Relaxed point defects in BaSiAg2S4 (I-42m)

Each is one defect in a periodic cell, named by the atoms that it adds and removes. Nearby atoms may have rearranged, and its site needn't be the most stable one. Unless it was free, the lattice is the bulk crystal's, which may come from another functional.

Ba in place of one S atom (Ag12Ba7S23Si6, charge +1, atomic moments summing to 0.5 μB), loosely relaxed in r2SCAN:
48
Lattice="-6.759 0 8.0786 -6.759 0 -8.0786 -3.3795 -10.1384 -4.0393" pbc="T T T"
Ba -9.763 -7.08 -8.563
Ba -6.77 -0.186 -8.079
S -11.33 -9.046 -6.93
S -8.808 -4.655 -6.937
Ag -6.851 -10.042 -6.633
Ag -6.667 -3.444 -6.362
S -7.925 -7.949 -5.294
S -8.015 -1.415 -5.275
Ag -10.206 -6.934 -5.187
S -12.307 -5.609 -5.23
S -5.397 -5.519 -5.111
Si -6.647 -0.178 -4.19
Ba -10.103 -3.45 -4.051
Si -13.482 -6.886 -3.98
Si -6.7 -6.777 -3.986
Ag -3.426 -6.635 -3.722
S -12.254 -8.107 -2.761
S -5.394 -8.009 -2.778
S -14.783 -5.655 -2.792
S -7.966 -5.591 -2.763
S -5.542 -1.373 -2.781
Ag -10.126 -6.831 -2.272
Ag -10.126 -0.045 -2.299
Ag -6.808 -3.448 -1.784
Ag -13.551 -3.407 -1.738
Ag -14.563 -9.672 -1.276
S -11.33 -4.557 -1.283
S -8.833 -8.935 -1.183
S -4.599 -4.579 -1.236
S -8.865 -2.138 -1.18
S -2.146 -2.115 -1.249
Si -3.336 -3.363 -0.01
Si -10.134 -3.341 0.003
Ba -6.702 -0.105 0.021
Ba -6.851 -6.804 0.05
Ba -12.987 -6.723 0.088
S -8.919 -4.661 1.192
S -11.34 -2.114 1.248
S -11.255 -9.017 1.265
S -4.575 -2.211 1.258
Ag -9.916 -6.916 1.582
Ag -6.764 -3.382 1.915
Ag -3.346 -0.083 2.395
S -7.962 -1.238 2.77
S -7.977 -8.137 2.913
Ba -10.07 -3.217 4.022
Si -6.684 -0.122 4
S -5.455 -1.352 5.212

Ba in place of one Ag atom (Ag11Ba7S24Si6, charge +1), loosely relaxed in r2SCAN:
48
Lattice="-6.759 0 8.0786 -6.759 0 -8.0786 -3.3795 -10.1384 -4.0393" pbc="T T T"
S -8.616 -9.23 -9.315
S -11.314 -8.816 -7.108
S -8.966 -4.712 -7.092
Ag -13.442 -9.968 -6.145
Ag -6.873 -3.48 -6.104
Ag -10.122 -6.78 -5.786
S -7.983 -7.981 -5.338
S -12.253 -5.563 -5.322
S -7.978 -1.31 -5.262
S -5.499 -5.495 -5.191
Si -13.488 -6.752 -4.063
Si -6.778 -6.768 -4.071
Si -6.684 -0.106 -4.084
Ba -10.148 -3.383 -4.045
Ba -3.428 -3.296 -4.046
S -5.594 -8.053 -2.864
S -12.268 -8.039 -2.889
S -8.037 -5.54 -2.882
S -14.631 -5.433 -2.849
S -5.585 -1.28 -2.736
Ag -10.172 -6.768 -2.163
Ag -13.475 -3.286 -2.131
Ag -6.748 -10.12 -2.006
Ag -7.085 -3.31 -2.03
Ag -3.406 -0.015 -2.003
Ba -3.372 -6.737 -1.337
S -11.337 -4.62 -1.261
S -8.939 -8.876 -1.214
S -4.929 -4.299 -1.192
S -2.167 -2.114 -1.217
S -9.005 -2.007 -1.153
Ba -13.254 -6.79 0.016
Ba -6.998 -6.718 0.023
Si -10.182 -3.364 -0.006
Si -3.466 -3.287 -0.021
Ba -13.506 -0.067 -0.011
Ba -6.714 -0.02 -0.003
S -8.929 -4.569 1.23
S -11.464 -2.213 1.205
S -11.342 -8.937 1.266
S -4.57 -2.092 1.33
Ag -9.917 -0.199 1.942
Ag -6.726 -3.43 1.986
Ag -10.154 -6.736 2.075
S -8.047 -7.978 2.885
S -7.909 -1.312 2.872
Si -6.729 0 4.06
S -5.439 -1.199 5.249

Si in place of one S atom (Ag12Ba6S23Si7, charge -2), loosely relaxed in r2SCAN:
48
Lattice="-6.759 0 8.0786 -6.759 0 -8.0786 -3.3795 -10.1384 -4.0393" pbc="T T T"
Ba -10.147 -10.122 -11.996
Si -8.828 -8.872 -9.098
Ag -7.237 -9.624 -7.094
Ag -9.62 -7.286 -7.083
S -11.553 -9.072 -6.753
S -8.929 -4.647 -6.813
Ag -6.81 -3.392 -6.152
S -12.246 -5.521 -5.382
S -8.149 -1.356 -5.189
S -7.986 -7.991 -5.135
S -5.49 -5.508 -5.116
Si -13.472 -6.663 -4.098
Ba -10.174 -3.462 -4.052
Ba -10.117 -10.108 -4.049
Si -6.735 -6.79 -3.955
Ba -3.395 -3.29 -3.982
Si -6.878 -0.125 -3.972
S -12.19 -7.897 -2.924
S -14.679 -5.395 -2.9
S -7.983 -5.529 -2.759
S -5.503 -8.002 -2.735
S -5.682 -1.424 -2.714
Ag -10.11 -6.74 -2.091
Ag -6.802 -10.137 -2.031
Ag -6.845 -3.475 -1.948
Ag -13.538 -3.313 -1.944
Ag -10.313 -0.027 -1.941
Ag -13.496 -9.907 -1.75
Ag -3.114 -6.767 -1.733
S -11.326 -4.543 -1.264
S -8.909 -8.866 -1.151
S -4.552 -4.661 -1.223
S -2.148 -2.101 -1.189
S -8.937 -2.085 -1.081
Si -10.164 -10.121 0.017
Ba -6.69 -6.797 0.042
Ba -13.308 -6.557 -0.01
Si -3.337 -3.393 -0.01
Si -10.159 -3.362 0.061
S -8.927 -4.646 1.226
S -4.625 -2.161 1.176
S -11.376 -8.953 1.305
S -11.423 -2.193 1.289
Ag -6.777 -3.385 1.989
Ag -10.172 -6.775 2.12
S -7.996 -1.191 2.775
S -8.027 -7.948 2.89
S -5.534 -1.274 5.192

Si in place of one S atom (Ag12Ba6S23Si7, charge -1, atomic moments summing to 0.5 μB), relaxed in r2SCAN:
48
Lattice="-6.759 0 8.0786 -6.759 0 -8.0786 -3.3795 -10.1384 -4.0393" pbc="T T T"
Si -8.819 -8.843 -8.935
Ba -6.796 -0.014 -8.022
Ag -7.131 -9.743 -6.986
Ag -9.687 -7.158 -6.987
S -8.9 -4.604 -6.845
S -11.539 -9.05 -6.747
Ag -6.751 -3.375 -6.189
S -12.273 -5.534 -5.346
S -7.966 -8.005 -5.198
S -5.483 -5.496 -5.165
S -8.131 -1.339 -5.23
Si -13.494 -6.694 -4.069
Ba -10.17 -3.457 -4.076
Ba -10.123 -10.107 -4.035
Si -6.717 -6.777 -4.004
Ba -3.388 -3.326 -4.009
Si -6.924 -0.161 -3.948
S -12.213 -7.929 -2.891
S -14.722 -5.457 -2.86
S -5.466 -7.989 -2.779
S -7.986 -5.549 -2.802
S -5.668 -1.41 -2.715
Ag -10.13 -6.727 -2.1
Ag -6.801 -10.113 -2.041
Ag -10.304 -0.041 -1.958
Ag -6.83 -3.491 -1.921
Ag -13.573 -3.339 -1.945
Ag -13.529 -9.919 -1.68
Ag -3.2 -6.817 -1.671
S -11.335 -4.515 -1.257
S -8.9 -8.864 -1.172
S -4.564 -4.656 -1.223
S -2.181 -2.088 -1.236
S -8.904 -2.096 -1.124
Si -10.145 -10.129 -0.002
Ba -6.722 -6.792 0.041
Ba -13.295 -6.561 -0.014
Si -3.352 -3.369 -0.021
Si -10.143 -3.332 0.047
S -8.928 -4.626 1.221
S -4.631 -2.147 1.176
S -11.352 -8.94 1.281
S -11.387 -2.11 1.268
Ag -6.765 -3.389 1.991
Ag -10.139 -6.769 2.097
S -7.999 -1.195 2.778
S -8.037 -7.987 2.914
S -5.536 -1.285 5.19

Si in place of one Ag atom (Ag11Ba6S24Si7, charge +3), loosely relaxed in r2SCAN:
48
Lattice="-6.759 0 8.0786 -6.759 0 -8.0786 -3.3795 -10.1384 -4.0393" pbc="T T T"
S -8.913 -8.92 -9.355
Si -10.127 -10.082 -8.086
Ba -6.83 -6.842 -8.128
S -11.307 -8.816 -6.827
S -8.904 -4.763 -6.819
Ag -6.94 -3.268 -6.503
Ag -10.265 -6.74 -5.714
S -8.07 -1.181 -5.215
S -7.731 -7.936 -5.129
S -12.554 -5.411 -5.061
S -4.995 -5.585 -4.656
Ba -10.118 -10.126 -4.104
Si -13.721 -6.884 -4.102
Ba -10.193 -3.395 -4.022
Si -6.656 -6.756 -3.8
S -12.41 -7.947 -2.841
Si -3.918 -6.102 -2.804
S -5.523 -1.223 -2.83
S -7.934 -5.502 -2.716
S -5.18 -7.834 -2.506
Ag -10.188 -6.748 -2.429
Ag -10.054 -0.054 -2.307
Ag -3.397 -0.012 -2.15
Ag -6.876 -3.245 -2.082
Ag -13.557 -10.132 -1.91
Ag -13.385 -3.24 -1.637
S -8.87 -8.807 -1.283
S -11.442 -4.704 -1.267
S -4.591 -4.68 -1.316
S -2.061 -2.212 -1.211
S -8.99 -2.133 -1.164
Si -10.115 -10.091 -0.105
Si -3.259 -3.456 0.003
Si -10.248 -3.421 -0.039
Ba -6.801 -6.718 0.161
S -11.419 -8.919 1.121
S -4.642 -2.302 1.076
S -9.015 -4.638 1.197
S -11.515 -2.211 1.183
Ag -10.095 -6.872 1.744
Ag -6.868 -3.351 1.745
S -7.943 -1.128 2.632
Ag -3.507 -0.11 2.611
S -8.054 -8.145 2.732
Ba -9.987 -2.973 3.92
Ba -10.137 -10.135 4.015
S -5.512 -1.21 5.128
S -8.557 -5.747 5.232

Si in place of one Ag atom (Ag11Ba6S24Si7, charge +2, atomic moments summing to 0.6 μB), loosely relaxed in r2SCAN:
48
Lattice="-6.759 0 8.0786 -6.759 0 -8.0786 -3.3795 -10.1384 -4.0393" pbc="T T T"
S -8.944 -8.861 -9.356
Si -10.154 -10.08 -8.108
S -11.345 -8.834 -6.855
S -8.877 -4.711 -6.847
Ag -6.909 -3.242 -6.584
Ag -6.8 -10.118 -6.208
Ag -10.186 -6.771 -5.705
S -7.823 -7.897 -5.199
S -12.393 -5.463 -5.179
S -8.057 -1.219 -5.224
S -4.999 -5.678 -4.618
Ba -10.142 -10.126 -4.088
Ba -3.424 -10.075 -4.049
Si -13.624 -6.771 -4.046
Ba -10.199 -3.376 -4.04
Si -6.699 -6.799 -3.808
S -12.334 -7.944 -2.835
Si -3.791 -6.379 -2.765
S -7.955 -5.469 -2.765
S -5.545 -1.206 -2.839
S -5.513 -8.004 -2.477
Ag -10.153 -6.72 -2.418
Ag -10.103 -0.022 -2.305
Ag -6.815 -3.277 -2.046
Ag -13.564 -10.099 -1.857
Ag -13.466 -3.295 -1.706
S -8.907 -8.845 -1.27
S -4.533 -4.774 -1.327
S -11.436 -4.655 -1.269
S -2.112 -2.164 -1.216
S -8.967 -2.124 -1.185
Si -10.152 -10.096 -0.075
Ba -13.564 -6.793 -0.072
Si -3.292 -3.473 -0.038
Si -10.231 -3.392 -0.044
Ba -6.843 -6.72 0.134
S -4.668 -2.297 1.043
S -11.438 -8.889 1.129
S -9.019 -4.622 1.204
S -11.488 -2.168 1.179
Ag -6.857 -3.379 1.754
Ag -10.069 -6.883 1.914
Ag -3.5 -0.111 2.542
S -7.981 -1.164 2.691
S -8.012 -8.074 2.832
Ba -10.075 -3.063 3.95
S -8.244 -5.533 5.203
S -5.549 -1.191 5.188
